Relaxed crystal structures

NaTcAs (P4/nmm), relaxed in r2SCAN:
{"group": "P4/nmm", "origin": 2, "cell": {"a": 3.992, "c": 7.215}, "sites": [["Na", "2c", 0.25, 0.25, 0.3534], ["Tc", "2a", 0.75, 0.25, 0], ["As", "2c", 0.25, 0.25, 0.787]]}

NaFeGe (P4/nmm), relaxed in r2SCAN:
{"group": "P4/nmm", "origin": 2, "cell": {"a": 4.047, "c": 7.055}, "sites": [["Na", "2c", 0.25, 0.25, 0.3534], ["Fe", "2a", 0.75, 0.25, 0], ["Ge", "2c", 0.25, 0.25, 0.8053]]}
